Relaxed structures from a DFT study of these cases:
- bis(ethylbenzene)molybdenum adsorbed on a full inhibitor layer of ethanol (bound by EtOH → C2H5O* + ½ H2; 5.9 per nm²) on bare Mo(110)
- the reaction Mo(PhEt)2 → C16H19Mo* + H* (by C-H scission; Mo(PhEt)2 = bis(ethylbenzene)molybdenum) at a full inhibitor layer of ethanol (bound by EtOH → C2H5O* + ½ H2; 5.9 per nm²) on bare Mo(110)
- the reaction Mo(PhEt)2 → Mo(PhEt)* + PhEt* (Mo(PhEt)2 = bis(ethylbenzene)molybdenum) at a full inhibitor layer of ethanol (bound by EtOH → C2H5O* + ½ H2; 5.9 per nm²) on bare Mo(110)
- the reaction [C2H5O]* + Mo(PhEt)2 → [C2H5O]Mo(PhEt)* + PhEt (Mo(PhEt)2 = bis(ethylbenzene)molybdenum) at a full inhibitor layer of ethanol (bound by EtOH → C2H5O* + ½ H2; 5.9 per nm²) on bare Mo(110)
- bis(ethylbenzene)molybdenum adsorbed on a full inhibitor layer of ethanol (bound by EtOH → C2H5O* + ½ H2; 5.9 per nm²), less one molecule per cell, on bare Mo(110)
- the reaction Mo(PhEt)2 → C16H19Mo* + H* (by C-H scission; Mo(PhEt)2 = bis(ethylbenzene)molybdenum) at a full inhibitor layer of ethanol (bound by EtOH → C2H5O* + ½ H2; 5.9 per nm²), less one molecule per cell, on bare Mo(110)
- the reaction [C2H5O]* + Mo(PhEt)2 → [C2H5O]Mo(PhEt)* + PhEt (Mo(PhEt)2 = bis(ethylbenzene)molybdenum) at a full inhibitor layer of ethanol (bound by EtOH → C2H5O* + ½ H2; 5.9 per nm²), less one molecule per cell, on bare Mo(110)

They can include metastable forms and reference structures, such as a clean host or a free molecule. Learned potentials proposed many of the starting structures, and made any amorphous part.

A slab (C34H65Mo89O9), relaxed in r2SCAN+rVV10 with the first 44 atoms held:
197
Lattice="12.9631 0 0 -6.1003 11.8623 0 0 0 32.5" pbc="T T F"
Mo 6.482 0 6
Mo 9.15 0.539 6
Mo 11.819 1.078 6
Mo 1.525 1.618 6
Mo 4.194 2.157 6
Mo 6.863 2.696 6
Mo 9.532 3.235 6
Mo -0.762 3.774 6
Mo 1.906 4.314 6
Mo 4.575 4.853 6
Mo 7.244 5.392 6
Mo -3.05 5.931 6
Mo -0.381 6.47 6
Mo 2.288 7.01 6
Mo 4.957 7.549 6
Mo 7.625 8.088 6
Mo -2.669 8.627 6
Mo 0 9.166 6
Mo 2.669 9.706 6
Mo 5.338 10.245 6
Mo -4.957 10.784 6
Mo -2.288 11.323 6
Mo 0 0 8.223
Mo 2.669 0.539 8.223
Mo 5.338 1.078 8.223
Mo 8.007 1.618 8.223
Mo 10.676 2.157 8.223
Mo 0.381 2.696 8.223
Mo 3.05 3.235 8.223
Mo 5.719 3.774 8.223
Mo 8.388 4.314 8.223
Mo -1.906 4.853 8.223
Mo 0.763 5.392 8.223
Mo 3.431 5.931 8.223
Mo 6.1 6.47 8.223
Mo 8.769 7.01 8.223
Mo -1.525 7.549 8.223
Mo 1.144 8.088 8.223
Mo 3.813 8.627 8.223
Mo 6.482 9.166 8.223
Mo -3.813 9.706 8.223
Mo -1.144 10.245 8.223
Mo 1.525 10.784 8.223
Mo 4.194 11.323 8.223
Mo 1.537 1.608 10.45
Mo 4.192 2.166 10.449
Mo 6.874 2.698 10.446
Mo 9.54 3.226 10.446
Mo 4.579 4.876 10.44
Mo 7.269 5.406 10.446
Mo -2.687 8.628 10.417
Mo 2.68 9.712 10.426
Mo -4.963 10.768 10.427
Mo 9.176 0.542 10.492
Mo 11.838 1.075 10.467
Mo -0.746 3.787 10.464
Mo 1.897 4.308 10.454
Mo 9.909 5.934 10.465
Mo -0.376 6.491 10.459
Mo 2.272 7.004 10.494
Mo 4.946 7.557 10.466
Mo 7.611 8.07 10.495
Mo 0.008 9.167 10.474
Mo 5.326 10.246 10.466
Mo -2.266 11.341 10.471
Mo 0.394 11.86 10.457
Mo 5.75 3.756 12.517
Mo -1.918 4.85 12.494
Mo 0 0.111 12.602
Mo 2.546 0.488 12.586
Mo 7.962 1.663 12.569
Mo 0.351 2.803 12.634
Mo 3.16 3.235 12.59
Mo 3.421 5.83 12.59
Mo -1.521 7.538 12.633
Mo 1.197 8.135 12.572
Mo 6.539 9.162 12.581
Mo -3.757 9.767 12.593
Mo -1.22 10.185 12.577
Mo 1.547 10.831 12.648
Mo 4.103 11.194 12.636
Mo 5.408 1.12 12.743
Mo 10.724 2.238 12.722
Mo 8.339 4.353 12.707
Mo 6.099 6.377 12.73
Mo 8.866 7.061 12.686
Mo 3.886 8.613 12.664
Mo 0.822 5.373 12.829
O 11.314 0.512 14.057
O 3.552 1.602 14.07
O 9.044 2.633 14.133
O 7.763 5.964 14.149
O 4.471 6.896 14.115
O 0.038 7.112 14.094
O -0.141 11.294 14.06
O 8.049 8.883 14.157
O 0.605 3.978 14.45
H -1.247 3.411 15.165
H -5.048 10.572 15.304
C 11.713 0.413 15.436
C 3.117 1.528 15.43
H 2.024 1.612 15.423
H 6.85 1.981 15.446
H 5.3 10.167 15.424
H -0.153 0.425 15.464
H 9.218 1.119 15.483
C 8.974 2.184 15.489
C -0.372 4.008 15.476
C 4.314 6.458 15.472
C -0.174 7.487 15.462
H -0.401 8.557 15.47
C 8.071 9.495 15.45
C -0.212 11.212 15.49
H -0.738 5.032 15.611
H 5.002 5.621 15.633
C 7.838 6.041 15.571
H 3.3 6.061 15.575
H -3.005 6.311 15.636
H -2.765 9.615 15.564
H 1.452 9.859 15.616
H 9.455 4.636 15.745
H -1.007 10.507 15.748
H 3.371 0.532 15.812
H -1.066 6.964 15.824
H 5.592 0.331 15.872
H 3.423 3.602 15.857
H 7.594 7.064 15.864
H 1.895 7.713 15.943
H 1.864 11.545 15.881
H 11.373 1.31 15.959
H 7.065 5.382 15.98
H 7.225 9.108 16.03
C 7.614 2.406 16.103
H 9.75 2.704 16.065
C 9.207 5.646 16.067
C 1.108 10.787 16.079
C 5.067 11.02 16.066
H 7.393 3.466 16.217
H 3.901 8.426 16.235
C -3.595 9.27 16.187
H 3.981 11.063 16.171
C 3.724 2.633 16.263
H 4.815 2.582 16.259
H 1.24 6.112 16.319
C 1.022 7.181 16.322
C 4.56 7.582 16.446
H 5.59 7.936 16.38
H -3.431 8.218 16.421
H 0.479 2.431 16.68
C 0.183 3.476 16.783
H 7.559 1.924 17.084
H 1.059 4.045 17.099
H -3.606 9.835 17.124
H 5.509 10.858 17.053
H 9.253 5.696 17.159
H 1.017 10.645 17.159
H 3.37 2.559 17.296
H 0.835 7.505 17.35
H 4.375 7.242 17.469
H -0.575 3.542 17.57
H -2.006 11.614 17.555
H -5.144 11.468 18.146
H -1.652 9.213 18.18
H 11.908 1.088 18.387
C -1.453 11.363 18.449
H 1.434 1.233 18.608
C -1.264 10.004 18.811
C 0.909 0.338 18.959
H 5.025 1.568 18.993
C 5.168 0.53 19.27
C 12.413 0.684 19.266
H 5.765 11.662 19.598
H -4.849 9.571 19.693
C -0.574 9.685 20.005
H -0.609 1.429 20.063
C -4.488 11.655 20.17
H -0.443 8.646 20.29
C -4.434 10.259 20.423
C 5.845 0.2 20.469
Mo -2.309 11.079 20.519
H 2.138 1.748 20.949
C -0.076 10.706 20.857
H 2.38 9.443 21.036
C 2.168 0.679 21.134
H 6.226 0.989 21.108
H 2.603 11.16 21.367
C -3.82 9.755 21.597
H -3.768 8.685 21.763
C 2.208 10.228 21.775
C 0.715 10.362 22.086
C 2.771 0.183 22.315
H 0.338 9.426 22.507
C -3.267 10.65 22.546
H 2.778 9.981 22.673
H 0.561 11.136 22.842
H 3.201 0.872 23.033
H -2.783 10.267 23.437

A slab (C18H45Mo88O9), relaxed in r2SCAN+rVV10 with the first 44 atoms held:
160
Lattice="12.9631 0 0 -6.1003 11.8623 0 0 0 25" pbc="T T F"
Mo 6.482 0 6
Mo 9.15 0.539 6
Mo 11.819 1.078 6
Mo 1.525 1.618 6
Mo 4.194 2.157 6
Mo 6.863 2.696 6
Mo 9.532 3.235 6
Mo -0.762 3.774 6
Mo 1.906 4.314 6
Mo 4.575 4.853 6
Mo 7.244 5.392 6
Mo -3.05 5.931 6
Mo -0.381 6.47 6
Mo 2.288 7.01 6
Mo 4.957 7.549 6
Mo 7.625 8.088 6
Mo -2.669 8.627 6
Mo 0 9.166 6
Mo 2.669 9.706 6
Mo 5.338 10.245 6
Mo -4.957 10.784 6
Mo -2.288 11.323 6
Mo 0 0 8.223
Mo 2.669 0.539 8.223
Mo 5.338 1.078 8.223
Mo 8.007 1.618 8.223
Mo 10.676 2.157 8.223
Mo 0.381 2.696 8.223
Mo 3.05 3.235 8.223
Mo 5.719 3.774 8.223
Mo 8.388 4.314 8.223
Mo -1.906 4.853 8.223
Mo 0.763 5.392 8.223
Mo 3.431 5.931 8.223
Mo 6.1 6.47 8.223
Mo 8.769 7.01 8.223
Mo -1.525 7.549 8.223
Mo 1.144 8.088 8.223
Mo 3.813 8.627 8.223
Mo 6.482 9.166 8.223
Mo -3.813 9.706 8.223
Mo -1.144 10.245 8.223
Mo 1.525 10.784 8.223
Mo 4.194 11.323 8.223
Mo 4.191 2.165 10.45
Mo 6.873 2.698 10.445
Mo 9.54 3.226 10.445
Mo 4.579 4.876 10.439
Mo 7.269 5.406 10.445
Mo -2.686 8.628 10.418
Mo 2.679 9.713 10.426
Mo -4.962 10.768 10.427
Mo 9.175 0.542 10.492
Mo 11.838 1.074 10.468
Mo 1.536 1.607 10.45
Mo -0.745 3.787 10.463
Mo 1.897 4.308 10.452
Mo 9.909 5.933 10.464
Mo -0.377 6.492 10.46
Mo 2.272 7.004 10.494
Mo 4.946 7.557 10.466
Mo 7.61 8.07 10.493
Mo 0.008 9.167 10.475
Mo 5.326 10.246 10.467
Mo -2.266 11.342 10.472
Mo 0.393 11.859 10.457
Mo 5.751 3.756 12.515
Mo -1.919 4.851 12.493
Mo 0.001 0.109 12.602
Mo 2.546 0.487 12.59
Mo 7.959 1.659 12.568
Mo 0.353 2.803 12.634
Mo 3.158 3.234 12.589
Mo 3.42 5.829 12.589
Mo -1.521 7.538 12.635
Mo 1.198 8.137 12.571
Mo 6.54 9.163 12.582
Mo -3.756 9.766 12.588
Mo -1.219 10.186 12.581
Mo 4.101 11.193 12.638
Mo 5.41 1.114 12.749
Mo 10.725 2.239 12.718
Mo 8.339 4.353 12.705
Mo 6.099 6.376 12.728
Mo 8.859 7.063 12.687
Mo 3.886 8.615 12.666
Mo 1.542 10.835 12.653
Mo 0.825 5.372 12.828
O 11.313 0.515 14.052
O 3.561 1.6 14.068
O 9.044 2.629 14.127
O 7.762 5.963 14.149
O 4.471 6.902 14.108
O 0.051 7.111 14.091
O -0.158 11.293 14.084
O 8.059 8.875 14.153
O 0.605 3.974 14.451
H -1.246 3.394 15.154
H -4.979 10.567 15.3
H -0.139 0.449 15.442
C 11.727 0.437 15.428
H 2.053 1.622 15.442
C 3.148 1.585 15.44
C -4.842 9.488 15.447
H 9.209 1.115 15.478
H 6.848 1.963 15.454
C 8.971 2.182 15.482
C -0.38 4.001 15.469
C 4.33 6.476 15.47
C -0.16 7.473 15.461
H -0.385 8.542 15.48
H -2.713 9.493 15.47
H 5.347 10.186 15.479
C -0.246 11.218 15.515
H -0.759 5.022 15.591
H 5.023 5.643 15.632
C 7.845 6.041 15.571
H 3.319 6.078 15.588
H -2.995 6.296 15.623
H 3.339 3.694 15.737
H 9.452 4.626 15.732
H 1.415 9.856 15.661
H -1.051 6.948 15.82
H -1.049 10.522 15.772
H 5.567 0.341 15.891
H 3.455 0.632 15.883
H 11.392 1.341 15.942
H 7.61 7.066 15.864
H 1.906 7.705 15.947
H 1.831 11.54 15.937
H 7.07 5.388 15.985
H 7.281 9.119 16.046
C 7.612 2.414 16.092
H 9.748 2.699 16.059
H 4.806 2.784 16.13
C 9.214 5.637 16.058
C -3.529 9.231 16.148
C 1.067 10.785 16.119
C 5.091 11.056 16.087
C 3.716 2.771 16.185
H 7.385 3.476 16.169
H 3.915 8.449 16.216
H 4.003 11.085 16.171
H 1.267 6.087 16.266
C 1.04 7.152 16.311
H 5.609 7.971 16.341
C 4.583 7.612 16.428
H -3.411 8.187 16.433
H 0.48 2.447 16.701
C 0.165 3.487 16.788
H -3.465 9.849 17.049
H 7.564 1.97 17.09
H 1.026 4.074 17.112
H 9.267 5.686 17.15
H 5.521 10.936 17.086
H 3.413 2.738 17.235
H 0.964 10.638 17.198
H 0.855 7.432 17.351
H 4.416 7.282 17.457
H -0.606 3.551 17.561

A slab (C34H65Mo89O9), relaxed in r2SCAN+rVV10 with the first 44 atoms held:
197
Lattice="12.9631 0 0 -6.1003 11.8623 0 0 0 32.5" pbc="T T F"
Mo 6.482 0 6
Mo 9.15 0.539 6
Mo 11.819 1.078 6
Mo 1.525 1.618 6
Mo 4.194 2.157 6
Mo 6.863 2.696 6
Mo 9.532 3.235 6
Mo -0.762 3.774 6
Mo 1.906 4.314 6
Mo 4.575 4.853 6
Mo 7.244 5.392 6
Mo -3.05 5.931 6
Mo -0.381 6.47 6
Mo 2.288 7.01 6
Mo 4.957 7.549 6
Mo 7.625 8.088 6
Mo -2.669 8.627 6
Mo 0 9.166 6
Mo 2.669 9.706 6
Mo 5.338 10.245 6
Mo -4.957 10.784 6
Mo -2.288 11.323 6
Mo 0 0 8.223
Mo 2.669 0.539 8.223
Mo 5.338 1.078 8.223
Mo 8.007 1.618 8.223
Mo 10.676 2.157 8.223
Mo 0.381 2.696 8.223
Mo 3.05 3.235 8.223
Mo 5.719 3.774 8.223
Mo 8.388 4.314 8.223
Mo -1.906 4.853 8.223
Mo 0.763 5.392 8.223
Mo 3.431 5.931 8.223
Mo 6.1 6.47 8.223
Mo 8.769 7.01 8.223
Mo -1.525 7.549 8.223
Mo 1.144 8.088 8.223
Mo 3.813 8.627 8.223
Mo 6.482 9.166 8.223
Mo -3.813 9.706 8.223
Mo -1.144 10.245 8.223
Mo 1.525 10.784 8.223
Mo 4.194 11.323 8.223
Mo 1.542 1.617 10.438
Mo -0.769 3.75 10.444
Mo 9.903 5.923 10.427
Mo -0.399 6.484 10.421
Mo 2.281 7.019 10.411
Mo -2.7 8.611 10.438
Mo 2.662 9.716 10.417
Mo -4.969 10.761 10.443
Mo 6.503 0.029 10.466
Mo 9.169 0.562 10.479
Mo 11.839 1.072 10.459
Mo 4.219 2.19 10.522
Mo 6.86 2.701 10.474
Mo 9.527 3.238 10.479
Mo 1.917 4.312 10.454
Mo 4.571 4.847 10.475
Mo 7.244 5.385 10.51
Mo 4.954 7.531 10.476
Mo 7.61 8.076 10.481
Mo 0.001 9.177 10.458
Mo 5.326 10.225 10.483
Mo -2.271 11.346 10.46
Mo 0.032 0.006 12.532
Mo 0.768 5.323 12.547
Mo -1.187 10.201 12.513
Mo 2.615 0.476 12.565
Mo 0.336 2.696 12.609
Mo 8.384 4.383 12.592
Mo -1.962 4.978 12.585
Mo -1.464 7.56 12.595
Mo 1.176 8.122 12.568
Mo 3.731 8.525 12.584
Mo -3.758 9.702 12.57
Mo 1.617 10.858 12.616
Mo 4.149 11.25 12.595
Mo 5.479 1.073 12.719
Mo 8.051 1.65 12.652
Mo 10.688 2.159 12.73
Mo 3.11 3.142 12.695
Mo 3.352 5.866 12.683
Mo 5.941 6.452 12.698
Mo 8.819 7.054 12.689
Mo 6.442 9.229 12.706
Mo 5.762 3.811 12.872
H -0.433 4.441 13.589
O -0.062 11.197 14.014
O 5.315 8.098 14.055
O 3.6 1.351 14.246
O 9.497 5.415 14.176
O 5.952 10.855 14.19
O -0.227 8.068 14.273
O 8.475 8.593 14.253
O 9.302 2.068 14.375
O -0.791 2.203 14.369
H 6.879 3.697 14.429
C 1.951 5.24 14.442
H 1.705 3.051 14.534
H -3.739 11.655 14.743
H 2.219 7.337 14.895
C 2.141 3.926 15.046
Mo 4.096 4.801 14.961
H 9.035 0.185 15.165
C 2.691 0.76 15.184
H 1.801 1.389 15.212
H 0.09 6.246 15.212
H -1.551 6.8 15.192
H 0.079 0.422 15.255
H 10.645 0.865 15.337
H 6.057 1.528 15.336
C 6.023 3.681 15.256
H -0.403 3.996 15.335
C 2.391 6.334 15.263
C -0.52 7.141 15.322
H -2.789 8.112 15.298
H -5.325 10.657 15.327
C 9.583 1.109 15.396
C -3.644 8.78 15.399
H -3.239 9.798 15.375
H -0.944 9.994 15.412
C -0.367 10.919 15.39
C 6.709 11.226 15.37
C -0.951 3.064 15.498
H 8.935 3.977 15.528
C 9.106 5.056 15.517
C 5.234 8.226 15.48
H 3.145 8.699 15.514
H 4.171 10.11 15.508
H 10.955 3.316 15.556
H 8.15 5.542 15.687
H 6.419 5.782 15.682
H -0.987 11.736 15.737
H 6.197 8.603 15.817
H 1.561 10.08 15.799
C 6.001 2.421 15.946
H 5.092 7.222 15.88
C 4.077 9.101 15.898
C 6.033 4.863 16.119
C 0.868 10.798 16.24
H 1.364 11.759 16.34
C 2.549 3.764 16.4
H -1.912 5.07 16.527
C 3.122 0.484 16.625
C 10.037 5.441 16.65
C 2.907 6.146 16.559
H 8.097 7.573 16.675
C -0.326 7.721 16.707
C -4.348 8.53 16.711
C 9.232 1.609 16.782
H 8.193 1.917 16.835
H 0.544 2.133 16.761
C -0.49 2.47 16.813
H -2.878 6.514 16.808
H 0.689 8.102 16.821
C 6.109 11.057 16.76
H -2.577 11.344 16.773
H 2.584 2.785 16.851
H -1.027 8.529 16.929
H 5.142 11.538 16.876
H 3.858 1.207 16.971
H 4.01 9.149 16.989
H 7.894 9.307 16.953
H 11.851 1.643 17.141
H 9.848 2.457 17.08
H 3.213 7.003 17.148
H 6.014 10.028 17.086
C 2.905 4.869 17.169
H 0.594 10.452 17.24
H 2.236 0.568 17.262
C 5.987 2.331 17.305
H -0.471 6.93 17.448
H 6.805 11.55 17.445
H 9.386 0.81 17.516
C 6.143 4.732 17.544
H -3.615 8.494 17.522
H -0.539 3.25 17.578
H 9.621 4.993 17.56
H 5.982 1.354 17.778
H 7.259 6.478 17.95
C 6.085 3.491 18.118
H 5.548 6.687 18.142
C 6.367 5.983 18.346
C 3.142 4.736 18.642
H 3.547 3.747 18.869
H 3.879 5.468 18.974
H 1.086 4.216 19.115
H 6.154 3.379 19.193
H 1.421 5.946 19.199
C 1.833 4.956 19.408
C 6.543 5.809 19.847
H 7.404 5.176 20.07
H 5.668 5.351 20.313
H 6.706 6.776 20.325
H 1.993 4.873 20.485

A slab (C18H45Mo88O9), relaxed in r2SCAN+rVV10 with the first 44 atoms held:
160
Lattice="12.9631 0 0 -6.1003 11.8623 0 0 0 25" pbc="T T F"
Mo 6.482 0 6
Mo 9.15 0.539 6
Mo 11.819 1.078 6
Mo 1.525 1.618 6
Mo 4.194 2.157 6
Mo 6.863 2.696 6
Mo 9.532 3.235 6
Mo -0.762 3.774 6
Mo 1.906 4.314 6
Mo 4.575 4.853 6
Mo 7.244 5.392 6
Mo -3.05 5.931 6
Mo -0.381 6.47 6
Mo 2.288 7.01 6
Mo 4.957 7.549 6
Mo 7.625 8.088 6
Mo -2.669 8.627 6
Mo 0 9.166 6
Mo 2.669 9.706 6
Mo 5.338 10.245 6
Mo -4.957 10.784 6
Mo -2.288 11.323 6
Mo 0 0 8.223
Mo 2.669 0.539 8.223
Mo 5.338 1.078 8.223
Mo 8.007 1.618 8.223
Mo 10.676 2.157 8.223
Mo 0.381 2.696 8.223
Mo 3.05 3.235 8.223
Mo 5.719 3.774 8.223
Mo 8.388 4.314 8.223
Mo -1.906 4.853 8.223
Mo 0.763 5.392 8.223
Mo 3.431 5.931 8.223
Mo 6.1 6.47 8.223
Mo 8.769 7.01 8.223
Mo -1.525 7.549 8.223
Mo 1.144 8.088 8.223
Mo 3.813 8.627 8.223
Mo 6.482 9.166 8.223
Mo -3.813 9.706 8.223
Mo -1.144 10.245 8.223
Mo 1.525 10.784 8.223
Mo 4.194 11.323 8.223
Mo 6.882 2.684 10.45
Mo 9.533 3.212 10.445
Mo -0.741 3.779 10.448
Mo 1.896 4.305 10.45
Mo 4.568 4.853 10.436
Mo -2.674 8.638 10.447
Mo 2.669 9.724 10.434
Mo -2.289 11.339 10.437
Mo 0.387 11.843 10.437
Mo 9.155 0.529 10.465
Mo 11.824 1.061 10.459
Mo 1.525 1.606 10.455
Mo 4.185 2.144 10.451
Mo 7.25 5.391 10.468
Mo 9.899 5.93 10.462
Mo -0.375 6.483 10.459
Mo 2.269 7.007 10.478
Mo 4.956 7.557 10.468
Mo 7.61 8.08 10.542
Mo 0.001 9.17 10.481
Mo 5.33 10.248 10.485
Mo -4.965 10.775 10.453
Mo 5.704 3.803 12.545
Mo -1.951 4.879 12.488
Mo 0.003 0.08 12.64
Mo 2.569 0.469 12.62
Mo 5.35 1.128 12.602
Mo 7.893 1.566 12.606
Mo 10.593 2.251 12.578
Mo 0.27 2.714 12.626
Mo 3.102 3.219 12.619
Mo 3.416 5.767 12.558
Mo -1.536 7.482 12.637
Mo 1.261 8.085 12.593
Mo 3.835 8.546 12.609
Mo 6.545 9.147 12.644
Mo -3.716 9.786 12.6
Mo -1.123 10.214 12.615
Mo 8.312 4.355 12.725
Mo 6.081 6.316 12.746
Mo 8.894 7.057 12.725
Mo 1.592 10.829 12.652
Mo 4.188 11.25 12.658
Mo 0.77 5.339 12.766
O 3.697 1.589 14.028
O 5.342 7.91 14.04
O 9 2.586 14.113
O 0.083 7.07 14.079
O 8.136 8.855 14.133
O 7.799 5.947 14.172
O 0.287 10.147 14.234
O 5.638 11.426 14.337
O 0.39 3.979 14.39
H -1.499 3.371 14.952
H 11.399 1.454 15.073
H -1.21 5.095 15.053
H 6.052 0.043 15.239
C -0.741 4.116 15.234
H -5.104 10.489 15.334
C 11.906 0.53 15.374
H 0.009 0.785 15.438
H 9.158 1.045 15.437
H 4.249 6.818 15.383
C 4.975 7.639 15.408
C 3.754 1.579 15.463
C 8.961 2.121 15.47
C 0.09 7.291 15.498
H 3.556 9.24 15.497
C -4.84 9.432 15.45
H -2.735 9.783 15.532
C 0.123 10.844 15.465
H 6.838 1.914 15.57
C 7.906 5.998 15.596
H 1.664 1.949 15.74
H 2.647 3.407 15.707
H 9.483 4.544 15.701
H -2.932 6.215 15.71
H 2.191 7.632 15.662
H -0.176 8.336 15.662
H 3.727 0.532 15.783
H 4.718 2.014 15.75
H 1.729 5.94 15.839
H 2.222 11.024 15.829
H -0.695 6.673 15.945
H 7.742 7.029 15.909
H 5.858 7.285 15.939
H 9.779 2.595 16.025
H 7.097 5.384 16.005
C 4.428 8.878 16.049
H 7.326 8.95 16.027
H 5.176 9.661 16.011
H -0.777 10.459 15.962
C 2.619 2.37 16.053
C 7.638 2.391 16.138
C 9.257 5.539 16.078
C 1.44 6.965 16.084
C -3.504 9.299 16.141
H 7.42 3.456 16.183
H -3.217 8.256 16.279
C 1.329 10.691 16.362
C 11.422 0.1 16.746
C -0.4 3.948 16.701
H 1.478 9.653 16.659
H 4.29 11.607 16.723
H -0.019 2.944 16.892
H 0.356 4.665 17.023
H 2.675 2.357 17.145
H 4.143 8.689 17.087
H -3.545 9.785 17.12
H 7.649 1.991 17.155
H 9.281 5.522 17.171
H 1.424 7.085 17.171
H 5.947 11.177 17.173
H -1.298 4.096 17.308
H 1.208 11.296 17.264
H 11.47 0.964 17.415

A slab (C34H65Mo89O9), relaxed in r2SCAN+rVV10 with the first 44 atoms held:
197
Lattice="12.9631 0 0 -6.1003 11.8623 0 0 0 32.5" pbc="T T F"
Mo 6.482 0 6
Mo 9.15 0.539 6
Mo 11.819 1.078 6
Mo 1.525 1.618 6
Mo 4.194 2.157 6
Mo 6.863 2.696 6
Mo 9.532 3.235 6
Mo -0.762 3.774 6
Mo 1.906 4.314 6
Mo 4.575 4.853 6
Mo 7.244 5.392 6
Mo -3.05 5.931 6
Mo -0.381 6.47 6
Mo 2.288 7.01 6
Mo 4.957 7.549 6
Mo 7.625 8.088 6
Mo -2.669 8.627 6
Mo 0 9.166 6
Mo 2.669 9.706 6
Mo 5.338 10.245 6
Mo -4.957 10.784 6
Mo -2.288 11.323 6
Mo 0 0 8.223
Mo 2.669 0.539 8.223
Mo 5.338 1.078 8.223
Mo 8.007 1.618 8.223
Mo 10.676 2.157 8.223
Mo 0.381 2.696 8.223
Mo 3.05 3.235 8.223
Mo 5.719 3.774 8.223
Mo 8.388 4.314 8.223
Mo -1.906 4.853 8.223
Mo 0.763 5.392 8.223
Mo 3.431 5.931 8.223
Mo 6.1 6.47 8.223
Mo 8.769 7.01 8.223
Mo -1.525 7.549 8.223
Mo 1.144 8.088 8.223
Mo 3.813 8.627 8.223
Mo 6.482 9.166 8.223
Mo -3.813 9.706 8.223
Mo -1.144 10.245 8.223
Mo 1.525 10.784 8.223
Mo 4.194 11.323 8.223
Mo 4.191 2.138 10.438
Mo 9.53 3.213 10.435
Mo -0.745 3.781 10.443
Mo -2.685 8.633 10.421
Mo 2.674 9.716 10.424
Mo -4.966 10.778 10.431
Mo 9.151 0.534 10.463
Mo 11.828 1.065 10.457
Mo 1.545 1.617 10.464
Mo 6.861 2.691 10.452
Mo 1.908 4.3 10.483
Mo 4.553 4.839 10.466
Mo 7.254 5.406 10.458
Mo 9.898 5.936 10.461
Mo -0.373 6.483 10.451
Mo 2.269 6.999 10.481
Mo 4.94 7.551 10.468
Mo 7.608 8.082 10.521
Mo 0.009 9.162 10.471
Mo 5.332 10.249 10.478
Mo -2.259 11.338 10.463
Mo 0.395 11.852 10.452
Mo 5.686 3.724 12.537
Mo -1.956 4.892 12.48
Mo -0.006 0.08 12.633
Mo 2.565 0.461 12.578
Mo 7.938 1.656 12.577
Mo 10.581 2.262 12.563
Mo 0.27 2.739 12.614
Mo 3.402 5.77 12.638
Mo -1.514 7.551 12.645
Mo 1.259 8.104 12.584
Mo 3.821 8.542 12.604
Mo 6.543 9.159 12.633
Mo -3.744 9.772 12.583
Mo -1.173 10.175 12.58
Mo 1.586 10.833 12.623
Mo 4.176 11.277 12.635
Mo 5.383 1.097 12.728
Mo 8.34 4.378 12.705
Mo 0.712 5.353 12.733
Mo 6.106 6.383 12.736
Mo 8.891 7.076 12.716
Mo 3.117 3.207 12.806
H 5.238 5.22 13.772
O 5.354 8.018 14.032
O 3.633 1.399 14.124
O 8.948 2.668 14.148
O 7.812 5.952 14.146
O 0.099 7.082 14.085
O 8.143 8.832 14.136
O -0.072 11.252 14.089
O 5.584 11.525 14.33
O 0.261 4.011 14.384
H 3.082 5.545 14.725
C 3.204 4.422 14.769
H -1.638 3.386 14.902
H 10.866 1.434 14.96
H -1.375 5.125 14.951
H 2.21 4.124 15.118
H -0.383 1.3 15.219
C -0.903 4.154 15.178
C 11.645 0.734 15.27
H 6.609 2.238 15.324
H -4.987 10.474 15.335
H 8.898 1.087 15.428
H 4.286 6.996 15.434
C 5.027 7.799 15.411
H 1.522 9.6 15.42
H -2.473 11.69 15.428
H 1.353 0.553 15.459
C 3.453 0.906 15.458
C 8.752 2.169 15.478
C -0.003 7.375 15.486
C -4.796 9.404 15.454
H -2.659 9.439 15.496
H 3.663 9.442 15.503
C -0.002 11.1 15.517
H 5.193 4.605 15.642
C 7.873 6.006 15.57
H -0.298 8.425 15.572
H 9.41 4.519 15.731
H 2.138 11.21 15.725
H 1.783 2.22 15.801
H -2.97 6.177 15.804
H 2.109 7.653 15.769
H -0.825 10.452 15.837
C 4.227 4.167 15.902
H -0.821 6.778 15.903
H 7.723 7.042 15.871
H 5.922 7.441 15.915
H 5.941 0.217 15.967
C 2.07 1.184 15.982
H 4.402 3.098 15.995
H 7.035 5.417 15.953
H 7.333 8.987 16.028
C 1.319 10.528 15.954
H 4.212 1.358 16.099
C 7.392 2.478 16.052
H 9.539 2.575 16.126
C 9.186 5.511 16.112
C 4.514 9.047 16.063
H 5.284 9.81 16.06
H 1.537 6.038 16.173
C 1.285 7.095 16.217
C -3.482 9.171 16.165
H 7.28 3.523 16.333
H -3.349 8.129 16.457
C 11.398 0.307 16.703
C -0.611 4.045 16.662
H 4.343 11.653 16.818
H 7.247 1.868 16.948
H -0.154 3.078 16.882
H 0.067 4.826 17.003
H 1.314 10.326 17.03
H 2.02 0.972 17.055
H 4.202 8.835 17.09
H -3.434 9.791 17.066
H 6.093 11.516 17.069
H -1.541 4.12 17.231
C 3.781 4.713 17.243
H 9.146 5.476 17.205
H 11.381 1.199 17.336
H 1.196 7.382 17.268
H 5.363 6.182 17.435
H 2.131 3.334 17.462
H 5.375 1.108 17.871
C 2.634 4.19 17.891
C 4.446 5.804 17.867
H 3.869 0.665 18.653
C 4.927 0.874 18.839
H -0.612 10.637 18.766
H 6.9 2.778 18.857
C 3.925 6.419 19.036
C 2.104 4.789 19.063
C -0.497 11.498 19.43
Mo 4.252 4.225 19.502
H 1.215 4.377 19.527
H 4.44 7.263 19.481
C 6.153 2.952 19.624
C 2.74 5.921 19.624
H 0.57 11.672 19.581
C 5.044 2.076 19.73
H 7.138 4.733 20.391
H -0.932 11.241 20.398
C 6.292 4.063 20.495
H 2.346 6.376 20.526
C 4.067 2.329 20.731
H 3.205 1.675 20.812
C 5.326 4.288 21.506
C 4.215 3.423 21.623
H 5.417 5.145 22.164
H 3.46 3.611 22.378
